Relaxed structures: amorphous Nb46La35Hf19 oxide

A learned potential made each cell by melting and quenching, and DFT then relaxed it at 0 K.

A cell of the glass, with its volume free (Hf6La11Nb15O66), relaxed in r2SCAN+rVV10:
98
Lattice="11.0699 0 0 0 11.0699 0 0 0 11.0699" pbc="T T T"
O 3.306 0.213 0.203
O 2.645 3.346 0.221
O 8.066 4.019 0.197
O 7.277 1.49 0.454
O 6.216 7.42 0.738
O 4.93 5.144 0.79
Nb 4.281 7.013 0.832
O 1.571 8.139 0.772
O 10.209 2.136 0.969
O 6.474 9.929 1
La 8.875 0.015 1.281
La 5.224 0.819 1.334
Nb 0.858 6.363 1.303
O 0.519 4.469 1.524
La 8.087 5.843 1.497
O 10.222 6.971 1.641
La 1.723 10.41 1.773
O 1.384 1.849 1.897
O 2.77 6.205 2.082
O 10.597 9.932 2.076
O 8.334 8.373 2.335
O 4.381 8.267 2.402
Nb 10.775 2.917 2.58
La 2.806 3.918 2.559
Nb 6.502 8.61 2.559
O 4.849 2.796 2.654
O 6.564 6.539 3.036
O 7.063 10.519 3.232
O 3.653 0.14 3.262
O 9.312 4.047 3.344
Hf 10.304 8.304 3.307
O 0.718 6.695 3.41
O 9.794 1.564 3.633
O 0.928 3.479 3.985
O 6.828 1.874 4.07
La 2.743 7.68 4.139
O 0.907 9.255 4.1
O 4.605 4.957 4.243
Nb 5.406 3.239 4.359
O 6.326 8.508 4.529
Nb 8.443 2.736 4.617
O 7.076 4.261 4.741
O 9.576 7.115 4.841
O 9.141 9.516 4.769
Hf 6.178 6.315 4.94
Nb 3.563 0.287 5.105
Nb 7.314 10.556 5.117
O 1.84 1.015 5.343
O 4.164 2.351 5.443
La 10.931 5.231 5.396
La 10.791 0.03 5.489
O 3.252 9.582 5.55
O 5.53 11.023 5.628
O 8.45 0.898 5.698
O 2.338 5.518 5.817
O 4.501 7.18 5.804
O 9.249 3.341 6.157
O 7.639 6.568 6.309
Nb 9.098 8.128 6.456
O 7.414 9.391 6.696
O 5.624 5.188 6.836
Nb 3.647 5.869 7.044
La 4.981 9.17 7.103
La 2.244 2.576 7.173
O 10.442 6.871 7.232
O 10.219 9.572 7.186
O 0.409 3.914 7.251
O 3.533 0.442 7.422
O 10.795 1.104 7.853
O 2.932 7.28 8.008
Hf 9.947 2.96 8.147
Nb 6.999 5.862 8.101
O 3.489 4.394 8.269
O 8.413 7.692 8.324
O 8.903 5.052 8.514
O 5.87 7.248 8.58
O 8.11 2.313 8.803
O 2.092 9.781 9.089
Hf 10.706 10.359 9.085
Nb 9.954 6.645 9.222
O 5.144 10.378 9.225
Nb 3.392 0.042 9.323
O 2.324 1.738 9.349
O 6.191 4.601 9.354
O 0.007 8.377 9.385
O 11.059 3.173 9.845
Hf 2.024 7.773 9.815
La 6.997 8.888 10.051
O 9.025 10.281 10.062
Nb 7.101 2.879 10.25
Hf 4.125 4.249 10.252
O 0.433 6.177 10.341
O 5.152 2.475 10.442
O 3.011 6.054 10.536
O 8.69 6.91 10.546
O 3.928 8.322 10.601
O 0.535 0.305 10.709
Nb 1.073 2.161 10.924

A cell of the glass, with its volume free (Hf6La11Nb15O66), relaxed in r2SCAN+rVV10:
98
Lattice="11.2172 0 0 0 11.2172 0 0 0 11.2172" pbc="T T T"
O 5.047 8.092 0.239
O 0.929 3.898 0.34
O 5.711 5.432 0.295
Hf 0.606 1.949 0.448
O 2.688 1.44 0.591
La 7.625 0.087 0.792
Hf 6.848 7.041 0.775
O 4.636 11.032 0.803
O 9.869 1.873 0.903
O 8.813 6.538 0.94
O 0.367 8.281 0.947
O 9.604 10.046 0.92
O 2.81 9.378 0.993
O 2.091 6.138 1.142
Nb 4.416 2.245 1.337
O 6.706 8.878 1.839
Nb 4.783 9.327 1.789
O 3.768 3.931 1.893
Nb 1.914 7.835 1.852
O 6.058 1.845 2.085
Hf 1.72 4.408 2.128
O 10.831 5.177 2.428
O 1.117 2.456 2.561
O 3.846 7.86 2.717
Nb 9.086 6.048 2.837
O 6.974 6.323 2.753
O 3.598 1.493 3
La 10.66 9.686 2.993
O 1.706 10.622 3.209
O 8.262 10.644 3.252
O 9.348 7.674 3.548
O 5.115 10.069 3.527
O 1.283 8.003 3.575
La 4.895 5.564 3.72
La 10.241 3.025 3.791
Nb 2.094 1.002 4.031
O 2.336 5.005 4
O 10.616 0.708 4.12
O 8.134 1.953 4.324
O 8.786 4.876 4.258
La 5.605 1.103 4.398
La 7.23 8.774 4.37
Nb 8.832 0.339 4.884
O 4.454 3.306 4.867
O 5.204 7.581 5.027
La 3.063 9.143 4.958
O 3.356 0.286 5.223
O 9.564 9.548 5.186
O 1.483 2.37 5.341
O 6.365 5.055 5.743
O 7.124 10.883 5.674
Hf 2.479 4.096 5.763
O 0.953 10.308 5.905
O 10.302 3.288 6.056
O 3.983 5.381 6.372
O 6.582 2.325 6.494
Nb 5.372 3.684 6.542
O 9.632 0.328 6.744
La 8.619 4.473 6.844
Nb 10.698 9.69 6.792
Hf 5.265 6.959 6.921
O 2.953 7.731 6.898
O 11.215 7.809 6.885
O 1.241 5.062 6.989
O 3.529 2.964 7.274
O 7.302 6.78 7.276
La 0.052 1.783 7.52
Nb 1.447 6.843 7.585
O 5.543 8.85 7.563
O 8.782 9.141 7.724
La 7.433 0.343 8.163
O 8.955 2.531 8.324
O 5.154 1.098 8.504
O 5.82 4.207 8.469
O 9.626 6.039 8.456
Nb 8.507 7.531 8.587
O 0.04 10.254 8.557
Nb 3.868 2.207 9.034
O 4.709 6.743 9.007
O 2.468 1.053 9.328
O 1.351 6.876 9.37
Hf 5.356 8.867 9.534
O 3.258 4.272 9.629
O 3.584 9.862 9.641
O 11.11 2.176 9.801
O 9.208 0.013 9.896
Nb 4.86 5.076 9.858
O 7.181 7.532 9.982
O 9.902 8.206 9.991
O 6.628 10.258 9.998
Nb 9.145 2.586 10.258
Nb 10.429 9.961 10.42
O 7.463 1.86 10.539
O 9.176 4.345 10.617
O 4.813 2.657 10.732
La 10.88 6.006 10.871
Nb 2.8 10.877 10.941
O 0.857 10.955 11.157

A cell of the glass, with its volume free (Hf6La12Nb14O65), relaxed in r2SCAN+rVV10:
97
Lattice="11.015 0 0 0 11.015 0 0 0 11.015" pbc="T T T"
O 8.627 3.947 0.047
O 0.509 6.378 0.079
Hf 9.738 10.502 0.096
O 2.86 6.199 0.151
O 8.353 1.004 0.311
O 6.07 3.314 0.257
O 8.175 9.226 0.501
O 5.282 0.783 0.638
Nb 1.888 4.568 0.666
O 0.138 9.207 0.953
Nb 1.371 7.811 1.131
O 8.861 6.058 1.257
La 1.807 0.173 1.396
Nb 7.342 4.204 1.419
O 2.838 9.047 1.417
La 10.078 2.498 1.513
O 1.524 2.497 1.667
O 6.073 5.601 1.652
La 7.089 7.824 1.906
O 10.317 0.299 2.072
O 3.139 4.337 2.243
O 0.407 4.726 2.231
O 7.256 2.481 2.333
La 4.748 2.173 2.397
O 2.353 7.169 2.835
O 0.01 7.372 2.786
O 4.133 10.841 2.849
Nb 9.738 5.89 2.998
O 8.608 4.224 3.134
O 5.078 8.379 3.081
Nb 1.66 3.411 3.446
Nb 3.242 9.016 3.43
O 1.658 10.08 3.649
O 7.632 9.429 3.669
O 8.505 7.011 3.85
La 4.541 5.83 3.949
O 11.013 2.787 3.989
O 5.872 3.912 3.967
La 10.105 10.113 3.992
O 2.837 2.111 4.075
Hf 5.821 10.298 4.063
O 6.138 1.235 4.176
Nb 7.363 2.873 4.479
O 8.809 1.494 4.597
O 2.233 4.849 4.609
Nb 1.195 6.903 4.614
O 10.646 5.595 4.715
O 3.026 7.584 5.008
O 4.011 9.842 5.1
O 6.065 7.048 5.341
O 0.362 8.363 5.283
O 0.208 0.621 5.62
Hf 7.732 8.088 5.588
La 2.59 0.479 5.846
Nb 10.203 2.148 5.842
O 8.695 3.931 5.901
O 6.349 9.757 5.903
O 9.042 9.688 6.123
O 6.727 2.493 6.304
O 4.127 5.209 6.351
O 1.257 6.092 6.488
O 9.136 6.968 6.572
O 0.352 3.503 6.663
Nb 2.555 4.403 6.692
Hf 10.27 5.346 6.815
La 4.579 8.069 6.888
O 2.814 2.546 7.021
La 7.524 0.071 7.375
O 9.259 1.767 7.406
La 10.542 8.689 7.613
Nb 7.616 3.531 7.732
O 1.979 8.371 7.787
O 7.117 8.412 7.832
O 4.003 10.256 7.908
O 1.289 10.985 7.995
O 6.458 4.774 8.294
O 9.235 4.454 8.438
O 2.249 4.761 8.517
O 10.976 6.317 8.581
O 3.962 6.853 8.768
O 6.984 2.132 8.897
Nb 2.533 10.023 8.979
Hf 1.979 6.789 9.08
La 1.377 2.271 9.196
O 9.276 9.893 9.2
O 6.68 10.569 9.593
O 8.782 7.144 9.722
Nb 7.52 8.528 9.679
O 2.709 0.396 10.23
La 4.977 5.399 10.177
Hf 9.828 5.494 10.208
O 1.828 8.538 10.219
Nb 6.667 1.181 10.576
O 0.291 3.901 10.633
O 6.18 7.601 10.562
O 0.059 0.949 10.665
O 2.994 3.517 10.66

A cell of the glass, with its volume free (Hf6La11Nb15O66), relaxed in r2SCAN+rVV10:
98
Lattice="11.0324 0 0 0 11.0324 0 0 0 11.0324" pbc="T T T"
La 6.965 2.942 0.069
Hf 2.091 3.879 0.229
O 0.252 4.768 0.247
O 2.817 6.032 0.442
O 5.287 7.097 0.511
O 2.81 0.256 0.63
La 7.544 6.382 0.56
O 0.236 9.829 0.644
Nb 9.292 9.429 0.686
Nb 5.347 9.01 0.755
O 7.24 8.947 0.925
O 9.443 7.521 1.078
O 3.859 3.188 1.201
O 1.085 2.441 1.324
Hf 10.291 3.334 1.403
O 6.256 1.507 1.55
O 8.459 4.345 1.735
Hf 4.276 1.271 1.755
O 0.705 7.171 1.806
O 3.736 8.53 1.896
O 5.944 4.523 2.004
O 9.627 1.611 2.151
O 5.213 10.403 2.157
O 2.437 4.731 2.541
Hf 2.483 6.891 2.454
O 9.419 9.875 2.478
La 0.485 0.428 2.708
Nb 4.333 4.203 3.02
La 7.732 0.373 3.06
O 10.814 4.418 3.137
O 3.054 0.291 3.242
O 7.431 6.596 3.261
La 10.093 6.966 3.429
O 4.588 2.377 3.49
Nb 7.554 4.284 3.509
O 4.247 6.238 3.486
O 2.227 8.694 3.629
Nb 3.949 9.638 3.629
O 7.831 2.544 4.013
O 5.448 8.536 4.12
O 1.242 2.297 4.221
Nb 1.335 4.17 4.276
O 1.32 6.508 4.361
Nb 5.915 6.729 4.399
O 5.887 4.639 4.47
O 9.985 0.55 4.691
O 10.802 8.908 4.718
O 5.429 11.008 4.692
O 8.741 4.935 4.762
O 3.226 4.095 4.894
O 8.107 10.02 5.313
La 3.411 1.512 5.372
Nb 1.685 8.259 5.54
O 3.187 9.679 5.595
La 9.661 2.835 5.76
O 0.645 4.314 5.991
Nb 10.288 10.288 6.041
O 6.094 6.776 6.192
Nb 6.624 10.781 6.153
O 7.265 1.426 6.511
O 0.601 0.551 6.552
O 2.707 7.21 6.634
O 0.713 9.075 6.935
O 8.804 7.568 7.145
O 4.876 0.554 7.242
O 2.704 2.534 7.265
La 2.705 4.872 7.389
O 5.497 3.702 7.493
O 9.158 4.33 7.562
O 6.521 9.54 7.648
O 9.207 10.55 7.746
La 7.241 5.534 7.851
O 10.356 2.283 8.038
La 3.917 9.182 8.054
Hf 1.299 1.53 8.229
Nb 5.748 2.014 8.173
Nb 8.232 8.676 8.393
O 0.595 5.497 8.667
O 4.256 6.777 8.711
O 2.557 0.015 8.814
O 7.522 1.938 8.975
Nb 10.329 4.197 9.101
Hf 9.32 1.012 9.314
O 7.168 7.473 9.317
O 1.168 3.08 9.563
O 0.225 0.413 9.701
O 3.409 4.347 9.678
O 9.601 8.692 9.775
O 5.076 2.013 9.858
O 9.075 5.386 9.906
O 2.146 8.667 9.943
O 6.117 4.98 10.102
Nb 4.403 5.846 10.244
O 4.896 9.702 10.209
O 9.526 2.756 10.525
La 0.338 7.064 10.516
Nb 1.715 10.394 10.454
O 8.581 11.002 10.878

A cell of the glass, with its volume free (Hf6La11Nb15O66), relaxed in r2SCAN+rVV10:
98
Lattice="11.1352 0 0 0 11.1352 0 0 0 11.1352" pbc="T T T"
O 8.157 2.322 0.073
O 7.387 8.681 0.131
O 10.334 7.249 0.324
O 1.032 10.857 0.338
Nb 3.901 1.705 0.412
O 2.428 6.634 0.731
O 3.8 11.029 0.741
Nb 4.343 6.873 0.81
O 10.821 2.72 1.071
O 6.642 0.063 1.181
O 6.185 6.018 1.257
O 5.271 2.542 1.409
O 1.882 4.366 1.374
O 4.828 8.642 1.364
Nb 7.368 1.578 1.916
O 2.29 1.66 1.931
O 8.427 6.809 2.073
O 7.613 3.699 2.201
Nb 1.073 2.947 2.343
Hf 10.396 7.463 2.277
La 7.012 8.993 2.344
O 9.675 9.315 2.287
La 2.301 10.136 2.262
O 9.073 0.875 2.389
O 3.991 6.48 2.703
Hf 2.076 5.931 2.806
O 1.202 7.798 2.798
Nb 7.096 5.347 2.892
O 11.048 5.281 2.967
O 6.711 1.392 3.651
Nb 9.69 10.74 3.651
O 3.777 0.437 3.753
O 2.227 3.961 3.761
O 5.658 4.782 3.831
O 10.964 2.674 3.872
O 0.416 10.725 3.928
O 6.78 7.187 4.07
La 4.827 2.574 4.345
O 8.579 5.248 4.349
O 3.113 9.033 4.304
O 10.168 7.472 4.416
O 8.245 9.489 4.38
Nb 10.242 4.358 4.475
O 2.344 6.215 4.894
La 4.549 7.161 5.062
O 9.247 0.584 5.196
Hf 8.41 7.438 5.235
Nb 3.874 10.57 5.307
La 1.051 8.395 5.41
O 5.434 9.398 5.426
O 2.491 2.47 5.821
O 0.303 4.932 5.751
Nb 2.309 4.363 5.864
O 4.241 4.581 5.994
O 9.575 3.221 6.096
O 4.938 0.853 6.238
La 0.296 0.993 6.187
O 6.673 3.305 6.206
La 7.181 10.737 6.202
O 2.349 10.818 6.336
O 10.835 9.974 6.595
O 7.813 6.19 6.782
O 8.347 8.679 6.906
O 3.033 8.061 7.08
O 10.974 7.34 7.153
Nb 5.79 4.674 7.301
O 5.443 6.571 7.347
Nb 8.249 2.864 7.388
O 1.916 4.227 7.677
O 7.905 1.163 7.804
La 3.373 1.77 8.107
Hf 10.112 8.901 8.105
La 10.92 5.385 8.181
Nb 7.097 7.451 8.19
O 6.305 9.136 8.348
O 4.756 3.845 8.528
O 7.304 4.124 8.506
O 1.184 1.113 8.554
O 9.677 3.095 8.826
Nb 2.694 8.141 8.863
O 8.954 7.443 9.082
O 1.936 6.378 9.189
O 0.831 8.766 9.152
O 2.904 10.128 9.248
O 10.216 10.538 9.314
O 6.736 6.445 9.741
Nb 0.93 10.71 9.681
O 4.92 1.313 10.002
O 4.142 7.854 10.099
O 0.245 4.442 10.295
O 2.784 2.821 10.438
La 5.442 9.976 10.429
Hf 2.244 4.883 10.55
Nb 9.724 3.359 10.73
La 6.305 4.106 10.71
O 8.698 4.893 10.902
O 4.26 5.192 10.862
Hf 8.405 6.994 11.053

A cell of the glass, with its volume free (Hf7La11Nb15O68), relaxed in r2SCAN+rVV10:
101
Lattice="11.2177 0 0 0 11.2177 0 0 0 11.2177" pbc="T T T"
La 5.726 5.063 0.017
O 2.445 8.669 0.037
Nb 1.032 1.897 0.168
O 4.984 0.808 0.386
O 9.379 7.805 0.352
Nb 2.672 6.926 0.716
O 2.921 2.569 0.781
La 0.203 9.352 0.82
Nb 9.01 6.071 0.968
O 0.213 0.573 1.098
O 6.709 3.068 1.064
La 4.211 9.876 1.383
O 0.857 7.268 1.508
O 0.715 3.098 1.609
O 8.892 1.562 1.665
O 7.309 6.051 1.698
O 4.132 7.465 1.655
Nb 8.114 11.077 1.723
O 2.228 5.375 2.135
O 4.571 4.198 2.211
O 1.93 10.35 2.372
O 6.466 10.516 2.393
O 9.929 5.779 2.537
O 9.494 10.092 2.511
Nb 5.881 2.959 2.738
Hf 2.6 3.516 2.709
O 4.688 1.635 3.082
La 10.723 1.926 3.237
Hf 0.616 6.139 3.225
O 7.392 1.706 3.755
O 3.886 9.95 3.844
O 11.215 8.162 3.888
O 1.949 1.727 3.964
O 0.764 4.185 4.048
O 9.405 3.654 4.24
Nb 2.149 10.813 4.151
La 7.959 6.101 4.331
O 6.447 4.015 4.363
O 0.124 11.109 4.377
Hf 9.949 9.582 4.474
O 8.402 8.271 4.604
La 5.768 0.049 4.718
O 3.492 3.723 4.678
O 5.3 6.303 4.798
O 1.929 6.786 4.768
O 10.459 6.162 5.025
Nb 7.953 2.8 5.253
O 5.864 9.048 5.332
O 1.847 9.456 5.523
O 3.494 0.589 5.592
O 8.411 10.629 5.587
Nb 4.768 4.853 5.727
La 3.862 8.118 5.705
Nb 2.681 2.242 5.909
Hf 10.663 4.352 5.912
Nb 0.523 7.468 5.854
O 9.313 1.743 6.073
O 6.534 2.061 6.322
O 8.533 4.437 6.376
Hf 7.46 8.84 6.428
O 10.597 8.927 6.373
O 1.161 3.384 6.65
O 7.569 6.837 6.671
O 3.607 5.847 6.779
O 3.958 2.995 7.078
O 1.589 1.131 7.213
O 5.984 4.58 7.209
O 0.186 5.891 7.179
O 6.491 10.832 7.183
Nb 8.551 0.313 7.39
O 1.468 7.791 7.608
O 3.577 9.642 7.815
O 10.281 3.571 7.945
La 1.196 10.123 7.89
O 10.402 0.556 8.122
O 6.162 8.525 8.075
O 8.637 9.756 8.07
Hf 5.884 2.65 8.184
Hf 7.744 5.504 8.157
Nb 0.255 2.238 8.261
Nb 5.204 10.118 8.523
O 7.645 1.41 8.639
La 2.671 4.852 8.709
O 9.37 6.64 8.81
O 4.831 0.931 8.856
Nb 11.198 7.077 8.881
O 7.134 3.822 9.297
O 1.723 2.844 9.441
O 11.182 8.833 9.58
O 4.55 3.344 9.754
O 6.905 6.434 9.779
O 0.943 6.069 10.033
La 7.789 8.598 9.959
O 10.766 2.058 10.175
O 5.504 9.706 10.318
O 2.297 0.495 10.495
Nb 3.877 1.625 10.5
O 3.57 5.867 10.608
La 8.507 2.431 10.682
O 9.179 4.642 11.068
O 8.234 10.721 11.167
